Relaxed structures from a DFT study of these cases:
- the reaction C5H13O3Si* + H* → C5H14O3Si at a full inhibitor layer of trimethoxy(propyl)silane (bound by Si(nPr)(OMe)3 + H* → SiC5H13O2* + CH4O; 2.8 per nm²) on amorphous SiO2 with 4.1 OH per nm²
- the reaction C5H13O2Si* + H* → C3H8 + C2H6O2Si* at a full inhibitor layer of trimethoxy(propyl)silane (bound by Si(nPr)(OMe)3 + H* → SiC5H13O2* + CH4O; 2.8 per nm²) on amorphous SiO2 with 4.1 OH per nm²

They can include metastable forms and reference structures, such as a clean host or a free molecule. Learned potentials proposed many of the starting structures, and made any amorphous part.

A slab (C17H52O68Si33), relaxed in r2SCAN+rVV10 with the first 34 atoms held:
170
Lattice="12.0481 0 0 -0.1842 12.0409 0 0 0 30" pbc="T T F"
H 6.495 8.504 6
H 1.397 2.37 6.221
H 5.891 4.253 6.189
H 11.44 11.547 6.235
O 0.269 11.591 6.618
O 0.771 2.226 6.933
O 8.161 3.645 7.092
H 10.633 4.226 7.212
Si 6.606 3.958 7.436
Si 6.571 8.685 7.449
Si 0.771 0.764 7.654
O 7.192 10.182 7.744
H 2.94 4.14 7.884
Si 9.444 3.98 8.027
O 5.941 2.668 8.148
O 7.549 7.546 8.092
O 5.076 8.57 8.086
O 2.237 0.405 8.21
O 6.488 5.182 8.481
O 9.145 0.083 8.704
O 11.695 0.874 8.784
O 9.067 5.368 8.81
O 3.884 10.753 8.875
O 9.703 2.679 8.951
Si 7.654 6.183 8.968
Si 7.948 10.878 9.001
Si 3.326 0.06 9.346
Si 10.2 1.178 9.301
Si 4.285 9.267 9.312
O 8.806 9.659 9.647
O 2.968 8.441 9.835
O 6.863 11.426 10.101
O 5.329 9.28 10.562
O 2.308 11.819 10.685
Si 3.02 4.29 9.326
O 3.037 5.887 9.448
O 4.475 1.16 9.662
Si 5.367 2.511 9.665
O 4.384 3.739 9.995
O 1.805 3.582 10.137
O 7.338 6.421 10.537
Si 2.862 7.015 10.558
O 6.548 2.628 10.786
O 10.339 1.093 10.908
O 1.412 6.767 11.244
Si 9.189 9.491 11.218
O 10.658 10.061 11.49
O 11.77 3.235 11.596
O 4.131 7.028 11.579
Si 1.339 3.297 11.666
O 9.031 7.97 11.705
Si 7.09 11.484 11.713
O 9.068 3.173 11.761
Si 10.47 2.345 11.941
Si 4.976 8.391 11.917
Si 7.625 2.454 11.984
Si 7.696 7.082 11.963
Si 1.984 0.28 12.125
O 7.916 0.868 12.092
O 8.151 10.352 12.099
O 2.013 1.914 12.215
O 0.275 11.876 12.347
O 6.416 7.952 12.489
O 1.78 4.564 12.612
Si 1.199 6.091 12.704
O 5.829 11.293 12.713
Si 11.382 10.653 12.804
O 4.008 9.233 12.898
O 8.05 6.025 13.131
O 2.683 11.549 13.233
O 11.735 6.016 13.287
O 0.23 9.41 13.318
O 10.682 1.841 13.456
O 7.144 2.868 13.483
O 1.9 7.186 13.693
O 10.321 11.28 13.878
Si 3.318 10.244 13.958
H 4.853 4.412 14.297
Si 1.076 8.469 14.324
Si 5.863 11.332 14.359
Si 10.236 0.716 14.534
H 1.319 1.139 14.731
Si 8.329 6.432 14.688
O 6.149 0.825 14.82
Si 7.316 1.933 14.813
O 8.097 8.025 14.832
O 8.703 1.107 14.907
Si 11.437 6.288 14.879
O 2.247 9.44 14.882
O 7.053 10.428 14.949
O 4.452 10.814 14.941
H 3.261 4.749 15.011
O 9.865 6.139 15.086
C 4.318 4.599 15.232
O -0.025 7.77 15.293
H 2.947 1.418 15.39
H 1.727 2.708 15.439
C 1.887 1.629 15.525
H 4.726 5.496 15.701
O 7.371 5.661 15.72
Si 7.16 8.995 15.722
H 7.389 4.694 15.783
O 0.173 5.197 15.775
O 11.071 0.834 15.893
H 9.948 3.455 15.935
O 5.689 8.342 15.853
O 7.059 2.893 16.098
O 4.421 3.463 16.094
H 3.849 8.227 16.721
O 0.068 10.782 16.748
O 1.475 1.178 16.812
Si 0.086 0.351 17.034
Si 5.665 3.022 17.024
C 9.901 3.459 17.029
C 4.888 8.342 17.027
H 9.85 9.632 16.974
H 4.883 0.738 17.057
H 2.625 6.248 17.055
H 9.458 7.915 17.196
O 7.813 9.205 17.188
H 9.295 4.313 17.345
H 1.844 9.885 17.336
H 9.433 2.534 17.359
Si 0.075 4.853 17.375
H 2.189 3.735 17.502
C 9.181 8.933 17.484
O 11.209 3.521 17.585
H 0.364 8.926 17.556
H 4.987 9.277 17.586
C 0.792 9.927 17.628
H 5.171 7.505 17.67
H 8.963 11.951 17.669
C 5.265 1.41 17.833
C 2.675 5.781 18.045
O 11.325 6.149 18.003
O 5.931 4.228 18.085
C 1.748 4.554 18.079
H 6.188 0.944 18.201
H 3.709 5.446 18.165
H 3.335 2.011 18.593
H 9.308 9.041 18.561
H 0.731 10.265 18.668
H 3.22 11.578 18.721
C 9.143 0.031 18.756
C 11.626 0.641 18.794
H 7.646 5.09 18.816
H 11.369 1.699 18.892
H 8.827 1.056 18.972
C 4.235 1.514 18.965
H 1.347 7.226 18.98
H 7.533 3.34 19.102
H 1.656 4.176 19.105
C 6.96 4.273 19.055
C 2.35 6.818 19.113
H 3.055 7.652 19.085
H 10.582 10.743 19.22
H 8.199 11.397 19.153
C 10.75 6.113 19.301
H 9.814 6.675 19.282
H 0.498 0.513 19.38
C 10.329 11.797 19.366
C 3.854 0.144 19.511
H 10.536 5.088 19.621
H 4.631 2.142 19.771
H 4.549 11.651 19.882
H 6.518 4.458 20.036
H 11.422 6.575 20.03
H 2.403 6.375 20.112
H 3.134 0.22 20.329
H 10.269 11.945 20.449

A slab (C15H46O65Si32), relaxed in r2SCAN+rVV10 with the first 34 atoms held:
158
Lattice="12.0481 0 0 -0.1842 12.0409 0 0 0 30" pbc="T T F"
H 6.495 8.504 6
H 1.397 2.37 6.221
H 5.891 4.253 6.189
H 11.44 11.547 6.235
O 0.269 11.591 6.618
O 0.771 2.226 6.933
O 8.161 3.645 7.092
H 10.633 4.226 7.212
Si 6.606 3.958 7.436
Si 6.571 8.685 7.449
Si 0.771 0.764 7.654
O 7.192 10.182 7.744
H 2.94 4.14 7.884
Si 9.444 3.98 8.027
O 5.941 2.668 8.148
O 7.549 7.546 8.092
O 5.076 8.57 8.086
O 2.237 0.405 8.21
O 6.488 5.182 8.481
O 9.145 0.083 8.704
O 11.695 0.874 8.784
O 9.067 5.368 8.81
O 3.884 10.753 8.875
O 9.703 2.679 8.951
Si 7.654 6.183 8.968
Si 7.948 10.878 9.001
Si 3.326 0.06 9.346
Si 10.2 1.178 9.301
Si 4.285 9.267 9.312
O 8.806 9.659 9.647
O 2.968 8.441 9.835
O 6.863 11.426 10.101
O 5.329 9.28 10.562
O 2.308 11.819 10.685
Si 2.995 4.297 9.344
O 2.896 5.889 9.495
O 4.463 1.173 9.657
Si 5.369 2.515 9.69
O 4.391 3.766 9.981
O 1.802 3.592 10.187
O 7.371 6.36 10.581
Si 2.77 7.035 10.599
O 10.3 1.072 10.903
O 6.482 2.557 10.91
Si 9.34 9.451 11.155
O 1.337 6.88 11.353
O 10.831 9.971 11.412
O 11.66 3.255 11.486
O 4.085 6.992 11.566
O 9.083 7.929 11.583
Si 1.225 3.331 11.682
Si 7.179 11.334 11.695
Si 10.433 2.309 11.948
Si 4.892 8.385 11.855
O 8.968 3.062 11.969
Si 7.686 7.175 11.95
O 7.943 0.722 12.086
Si 7.543 2.269 12.129
O 8.364 10.33 12.068
Si 2.099 0.319 12.17
O 1.956 1.962 12.236
O 6.355 8.017 12.364
O 0.435 11.803 12.409
O 1.463 4.637 12.661
O 3.857 9.234 12.743
O 6.025 10.893 12.728
Si 1.014 6.21 12.814
Si 11.534 10.561 12.754
O 0.399 9.324 13.242
O 2.93 11.679 13.274
O 10.903 1.759 13.378
O 11.549 6.411 13.431
O 7.933 6.625 13.462
O 7.034 2.362 13.684
O 1.914 7.13 13.827
O 10.456 11.177 13.815
H 5.753 5.042 13.888
Si 3.483 10.275 13.927
Si 6.315 10.539 14.318
Si 1.242 8.529 14.376
Si 10.552 0.631 14.484
H 4.589 3.916 14.613
O 7.31 9.264 14.558
Si 8.035 7.765 14.689
O 9.658 7.984 14.724
H 0.244 3.478 14.842
C 5.17 4.826 14.783
Si 10.994 7.076 14.858
O 2.393 9.524 14.872
O 4.797 10.352 14.869
O 9.116 1.124 15.021
Si 7.53 1.401 14.952
H 4.485 5.656 14.977
O 6.779 11.928 14.977
H 1.781 4.232 15.323
O 0.126 8.061 15.448
C 1.02 3.505 15.612
O 11.572 0.673 15.71
O 1.646 2.237 15.753
O 6.064 4.685 15.894
O 10.811 5.901 15.94
H 7.042 6.198 15.965
O 7.413 7.101 16.009
O 7.044 2.182 16.265
H 3.948 2.424 16.333
O 1.67 11.756 16.394
Si 0.89 1.011 16.527
H 0.568 3.826 16.554
H 10.365 2.822 16.773
H 9.129 4.091 16.787
Si 6.124 3.374 16.897
H 3.68 11.727 16.878
H 1.423 6.04 17.084
C 4.441 2.72 17.265
H 2.747 10.288 17.317
C 2.722 11.376 17.266
C 9.824 3.525 17.411
Si 11.104 5.886 17.561
H 3.67 4.719 17.663
H 3.193 7.71 17.729
H 4.562 1.793 17.837
H 2.498 3.445 17.861
H 0.792 8.37 17.948
H 11.68 10.679 17.859
C 3.545 3.698 18.044
C 0.836 6.205 17.996
O 10.752 4.381 18.077
H 10.452 0.663 18.245
H 9.255 2.974 18.156
O 6.884 3.887 18.233
H 7.856 5.719 18.239
O 10.083 7.012 18.154
C 0.433 1.401 18.284
H 2.579 11.776 18.275
H 0.138 2.454 18.352
H 6.101 5.813 18.466
C 1.201 7.575 18.577
C 6.996 5.226 18.696
H 1.154 5.415 18.686
C 2.71 7.745 18.711
C 11.355 0.515 18.844
H 1.325 1.31 18.916
C 11.513 11.069 18.866
H 2.972 8.697 19.178
H 3.142 6.944 19.317
H 10.702 10.488 19.31
H 0.37 10.879 19.449
C 3.799 3.675 19.546
C 9.808 7.231 19.526
H 0.735 7.693 19.561
H 8.81 7.664 19.607
H 4.835 3.917 19.786
H 7.131 5.198 19.778
H 11.109 0.848 19.857
H 3.594 2.681 19.951
H 10.528 7.933 19.956
H 3.153 4.384 20.069
H 9.833 6.298 20.098

A molecule (C5H14O3Si), relaxed in r2SCAN+rVV10:
23
C5H14O3Si
O -1.039 -1.528 -0.893
H -0.485 -1.949 -1.553
Si -0.263 -0.596 0.207
C -0.988 1.642 -2.206
C -0.497 2.076 -0.831
C -0.928 1.13 0.299
H -0.717 2.373 -2.97
H -0.559 0.681 -2.497
H -2.074 1.529 -2.216
H 0.595 2.154 -0.848
H -0.87 3.082 -0.617
H -0.625 1.539 1.269
H -2.021 1.068 0.338
C 2.348 -0.095 0.543
O 1.314 -0.652 -0.254
H 2.262 0.995 0.601
H 3.304 -0.343 0.082
H 2.329 -0.5 1.559
C -0.205 -2.579 2.003
O -0.456 -1.213 1.708
H -0.371 -2.731 3.069
H -0.88 -3.23 1.441
H 0.827 -2.855 1.765
